Relaxed point defects in NiFe3Al4 (P4/mmm)

Each is one defect in a periodic cell, named by the atoms that it adds and removes. Nearby atoms may have rearranged, and its site needn't be the most stable one. Unless it was free, the lattice is the bulk crystal's, which may come from another functional.

One Fe vacancy (Al32Fe23Ni8, net moment 2.3 μB), relaxed in r2SCAN:
63
Lattice="-0.1979 -8.117 -5.9447 8.117 0.1979 -5.9447 8.117 0.1979 5.9447" pbc="T T T"
Al 5.936 -7.934 -10.385
Al 7.934 -5.936 -10.385
Al 5.936 -7.934 -7.449
Al 3.88 -6 -7.352
Al 7.934 -5.936 -7.449
Al 12.04 -5.79 -7.363
Al 6 -3.88 -7.352
Al 10.049 -3.798 -7.363
Al 8.068 -1.836 -7.363
Fe 5.947 -5.947 -5.971
Fe 9.969 -5.87 -5.988
Fe 1.852 -6.068 -5.901
Fe 14.064 -5.749 -5.919
Ni 3.96 -3.96 -5.942
Ni 8.018 -3.861 -5.945
Fe 6.068 -1.852 -5.901
Fe 10.089 -1.774 -5.919
Al 3.923 -5.987 -4.527
Al 7.968 -5.886 -4.527
Al 11.997 -5.802 -4.537
Al 5.987 -3.923 -4.527
Al 10.036 -3.842 -4.537
Al 8.102 -1.785 -4.44
Al 10.1 0.213 -4.44
Fe 3.843 -7.999 -2.972
Fe 1.912 -6.007 -2.972
Fe 5.949 -5.949 -2.972
Fe 9.99 -5.848 -2.972
Fe 13.932 -5.617 -2.972
Fe -0.08 -4.077 -2.972
Fe 3.96 -3.96 -2.972
Fe 7.999 -3.843 -2.972
Fe 12.077 -3.762 -2.972
Fe 6.007 -1.912 -2.972
Fe 10.221 -1.906 -2.972
Fe 4.077 0.08 -2.972
Al 8.102 -1.785 -1.505
Al 10.1 0.213 -1.505
Al 7.968 -5.886 -1.418
Al 5.987 -3.923 -1.418
Al 10.036 -3.842 -1.408
Al 3.996 -1.932 -1.418
Al 12.157 -1.721 -1.408
Al 2.033 0.049 -1.418
Al 14.201 0.346 -1.418
Ni 3.96 -3.96 -0.003
Ni 8.018 -3.861 0
Fe 6.068 -1.852 -0.044
Fe 10.089 -1.774 -0.026
Ni 4.059 0.099 0
Ni 8.117 0.198 0.01
Ni 12.176 0.297 0
Al 6 -3.88 1.408
Al 10.049 -3.798 1.418
Al 4.04 -1.919 1.408
Al 8.068 -1.836 1.418
Al 12.113 -1.734 1.418
Al 6.084 0.149 1.418
Al 10.15 0.247 1.418
Fe 6.046 -1.873 2.972
Fe 10.087 -1.772 2.972
Fe 8.117 0.198 2.972
Ni 8.117 0.198 5.935
